Relaxed structures: Ti5NiSb3

In Ti5NiSb3, one Ti atom in 20 (8-fold site) was replaced by Mg, Zr or Hf. All runs used one cell of 36 atoms, in which the atoms and the lattice relaxed.

Ti5NiSb3 (P63/mcm), relaxed in r2SCAN:
{"group": "P6_3/mcm", "cell": {"a": 8.15, "c": 5.427}, "sites": [["Ni", "2b", 0, 0, 0], ["Sb", "6g", 0, 0.386, 0.25], ["Ti", "4d", "1/3", "2/3", 0], ["Ti", "6g", 0, 0.2589, 0.75]]}

Ti5NiSb3 (P63/mcm), relaxed in PBEsol:
{"group": "P6_3/mcm", "cell": {"a": 8.082, "c": 5.381}, "sites": [["Ni", "2b", 0, 0, 0], ["Sb", "6g", 0, 0.3857, 0.75], ["Ti", "4d", "1/3", "2/3", 0], ["Ti", "6g", 0, 0.2606, 0.25]]}

Ti5NiSb3 (P63/mcm), relaxed in HSE06:
{"group": "P6_3/mcm", "cell": {"a": 8.114, "c": 5.386}, "sites": [["Ni", "2b", 0, 0, 0], ["Sb", "6g", 0, 0.3849, 0.75], ["Ti", "4d", "1/3", "2/3", 0], ["Ti", "6g", 0, 0.2612, 0.25]]}

Ti5NiSb3 (P63/mcm), relaxed in HSEsol:
{"group": "P6_3/mcm", "cell": {"a": 8.046, "c": 5.338}, "sites": [["Ni", "2b", 0, 0, 0], ["Sb", "6g", 0, 0.3849, 0.75], ["Ti", "4d", "1/3", "2/3", 0], ["Ti", "6g", 0, 0.2612, 0.25]]}

Mg substituting for Ti (8-fold site) in Ti5NiSb3 (P63/mcm), 1 in 20, relaxed in r2SCAN:
{"group": "P312", "cell": {"a": 8.156, "c": 10.934}, "sites": [["Mg", "1c", "1/3", "2/3", 0], ["Ni", "1a", 0, 0, 0], ["Ni", "1b", 0, 0, 0.5], ["Ni", "2g", 0, 0, 0.2473], ["Sb", "6l", 0.0001, 0.3858, 0.3769], ["Sb", "6l", 0.3883, 0.0035, 0.8717], ["Ti", "1d", "1/3", "2/3", 0.5], ["Ti", "1e", "2/3", "1/3", 0], ["Ti", "1f", "2/3", "1/3", 0.5], ["Ti", "2h", "1/3", "2/3", 0.2537], ["Ti", "2i", "2/3", "1/3", 0.2525], ["Ti", "6l", 0.0005, 0.2567, 0.1288], ["Ti", "6l", 0.2583, 0.0004, 0.6258]]}

Mg substituting for Ti (8-fold site) in Ti5NiSb3 (P63/mcm), 1 in 20, relaxed in PBEsol:
{"group": "P312", "cell": {"a": 8.091, "c": 10.834}, "sites": [["Mg", "1c", "1/3", "2/3", 0], ["Ni", "1a", 0, 0, 0], ["Ni", "1b", 0, 0, 0.5], ["Ni", "2g", 0, 0, 0.2474], ["Sb", "6l", 0.0003, 0.3857, 0.3767], ["Sb", "6l", 0.3881, 0.004, 0.8716], ["Ti", "1d", "1/3", "2/3", 0.5], ["Ti", "1e", "2/3", "1/3", 0], ["Ti", "1f", "2/3", "1/3", 0.5], ["Ti", "2h", "1/3", "2/3", 0.2532], ["Ti", "2i", "2/3", "1/3", 0.2526], ["Ti", "6l", 0.0006, 0.2585, 0.1283], ["Ti", "6l", 0.2598, 0.0004, 0.6256]]}

Mg substituting for Ti (8-fold site) in Ti5NiSb3 (P63/mcm), 1 in 20, relaxed in HSE06:
{"group": "P312", "cell": {"a": 8.128, "c": 10.829}, "sites": [["Mg", "1c", "1/3", "2/3", 0], ["Ni", "1a", 0, 0, 0], ["Ni", "1b", 0, 0, 0.5], ["Ni", "2g", 0, 0, 0.2486], ["Sb", "6l", 0.3845, 0.0002, 0.3769], ["Sb", "6l", 0.3871, 0.004, 0.8719], ["Ti", "1d", "1/3", "2/3", 0.5], ["Ti", "1e", "2/3", "1/3", 0], ["Ti", "1f", "2/3", "1/3", 0.5], ["Ti", "2h", "1/3", "2/3", 0.2537], ["Ti", "2i", "2/3", "1/3", 0.252], ["Ti", "6l", 0.0012, 0.2604, 0.1291], ["Ti", "6l", 0.2616, 0.0003, 0.6257]]}

Zr substituting for Ti (8-fold site) in Ti5NiSb3 (P63/mcm), 1 in 20, relaxed in r2SCAN:
{"group": "P312", "cell": {"a": 8.176, "c": 10.906}, "sites": [["Ni", "1a", 0, 0, 0], ["Ni", "1b", 0, 0, 0.5], ["Ni", "2g", 0, 0, 0.2498], ["Sb", "6l", 0.3861, 0.0006, 0.3754], ["Sb", "6l", 0.3871, 0.005, 0.8721], ["Ti", "1d", "1/3", "2/3", 0.5], ["Ti", "1e", "2/3", "1/3", 0], ["Ti", "1f", "2/3", "1/3", 0.5], ["Ti", "2h", "1/3", "2/3", 0.2545], ["Ti", "2i", "2/3", "1/3", 0.2514], ["Ti", "6l", 0.0002, 0.2584, 0.6241], ["Ti", "6l", 0.0017, 0.2596, 0.1245], ["Zr", "1c", "1/3", "2/3", 0]]}

Zr substituting for Ti (8-fold site) in Ti5NiSb3 (P63/mcm), 1 in 20, relaxed in PBEsol:
{"group": "P312", "cell": {"a": 8.106, "c": 10.812}, "sites": [["Ni", "1a", 0, 0, 0], ["Ni", "1b", 0, 0, 0.5], ["Ni", "2g", 0, 0, 0.2497], ["Sb", "6l", 0.3858, 0.0006, 0.3753], ["Sb", "6l", 0.3868, 0.0051, 0.8721], ["Ti", "1d", "1/3", "2/3", 0.5], ["Ti", "1e", "2/3", "1/3", 0], ["Ti", "1f", "2/3", "1/3", 0.5], ["Ti", "2h", "1/3", "2/3", 0.2542], ["Ti", "2i", "2/3", "1/3", 0.2514], ["Ti", "6l", 0.0002, 0.26, 0.6239], ["Ti", "6l", 0.0018, 0.2616, 0.1245], ["Zr", "1c", "1/3", "2/3", 0]]}

Zr substituting for Ti (8-fold site) in Ti5NiSb3 (P63/mcm), 1 in 20, relaxed in HSE06:
{"group": "P312", "cell": {"a": 8.142, "c": 10.819}, "sites": [["Ni", "1a", 0, 0, 0], ["Ni", "1b", 0, 0, 0.5], ["Ni", "2g", 0, 0, 0.25], ["Sb", "6l", 0.3849, 0.0008, 0.3753], ["Sb", "6l", 0.3858, 0.0045, 0.8722], ["Ti", "1d", "1/3", "2/3", 0.5], ["Ti", "1e", "2/3", "1/3", 0], ["Ti", "1f", "2/3", "1/3", 0.5], ["Ti", "2h", "1/3", "2/3", 0.2551], ["Ti", "2i", "2/3", "1/3", 0.2511], ["Ti", "6l", 0.0004, 0.2613, 0.6241], ["Ti", "6l", 0.0012, 0.2618, 0.1246], ["Zr", "1c", "1/3", "2/3", 0]]}

Hf substituting for Ti (8-fold site) in Ti5NiSb3 (P63/mcm), 1 in 20, relaxed in r2SCAN:
{"group": "P312", "cell": {"a": 8.17, "c": 10.896}, "sites": [["Hf", "1c", "1/3", "2/3", 0], ["Ni", "1a", 0, 0, 0], ["Ni", "1b", 0, 0, 0.5], ["Ni", "2g", 0, 0, 0.2494], ["Sb", "6l", 0.3861, 0.0006, 0.3753], ["Sb", "6l", 0.3869, 0.0042, 0.8725], ["Ti", "1d", "1/3", "2/3", 0.5], ["Ti", "1e", "2/3", "1/3", 0], ["Ti", "1f", "2/3", "1/3", 0.5], ["Ti", "2h", "1/3", "2/3", 0.2539], ["Ti", "2i", "2/3", "1/3", 0.2512], ["Ti", "6l", 0.0003, 0.2585, 0.6244], ["Ti", "6l", 0.0019, 0.2601, 0.1244]]}

Hf substituting for Ti (8-fold site) in Ti5NiSb3 (P63/mcm), 1 in 20, relaxed in PBEsol:
{"group": "P312", "cell": {"a": 8.102, "c": 10.804}, "sites": [["Hf", "1c", "1/3", "2/3", 0], ["Ni", "1a", 0, 0, 0], ["Ni", "1b", 0, 0, 0.5], ["Ni", "2g", 0, 0, 0.2495], ["Sb", "6l", 0.3858, 0.0006, 0.3753], ["Sb", "6l", 0.3867, 0.0046, 0.8724], ["Ti", "1d", "1/3", "2/3", 0.5], ["Ti", "1e", "2/3", "1/3", 0], ["Ti", "1f", "2/3", "1/3", 0.5], ["Ti", "2h", "1/3", "2/3", 0.2537], ["Ti", "2i", "2/3", "1/3", 0.2513], ["Ti", "6l", 0.0002, 0.2601, 0.6243], ["Ti", "6l", 0.0021, 0.262, 0.1244]]}

Hf substituting for Ti (8-fold site) in Ti5NiSb3 (P63/mcm), 1 in 20, relaxed in HSE06:
{"group": "P312", "cell": {"a": 8.138, "c": 10.814}, "sites": [["Hf", "1c", "1/3", "2/3", 0], ["Ni", "1a", 0, 0, 0], ["Ni", "1b", 0, 0, 0.5], ["Ni", "2g", 0, 0, 0.2499], ["Sb", "6l", 0.3848, 0.0008, 0.3754], ["Sb", "6l", 0.3858, 0.0041, 0.8725], ["Ti", "1d", "1/3", "2/3", 0.5], ["Ti", "1e", "2/3", "1/3", 0], ["Ti", "1f", "2/3", "1/3", 0.5], ["Ti", "2h", "1/3", "2/3", 0.2547], ["Ti", "2i", "2/3", "1/3", 0.2511], ["Ti", "6l", 0.0004, 0.2614, 0.6245], ["Ti", "6l", 0.0015, 0.2621, 0.1245]]}

Hf substituting for Ti (8-fold site) in Ti5NiSb3 (P63/mcm), 1 in 20, relaxed in HSEsol:
{"group": "P312", "cell": {"a": 8.067, "c": 10.719}, "sites": [["Hf", "1c", "1/3", "2/3", 0], ["Ni", "1a", 0, 0, 0], ["Ni", "1b", 0, 0, 0.5], ["Ni", "2g", 0, 0, 0.2499], ["Sb", "6l", 0.3848, 0.0007, 0.3754], ["Sb", "6l", 0.3858, 0.0042, 0.8725], ["Ti", "1d", "1/3", "2/3", 0.5], ["Ti", "1e", "2/3", "1/3", 0], ["Ti", "1f", "2/3", "1/3", 0.5], ["Ti", "2h", "1/3", "2/3", 0.2546], ["Ti", "2i", "2/3", "1/3", 0.2511], ["Ti", "6l", 0.0003, 0.2612, 0.6244], ["Ti", "6l", 0.0015, 0.2621, 0.1245]]}
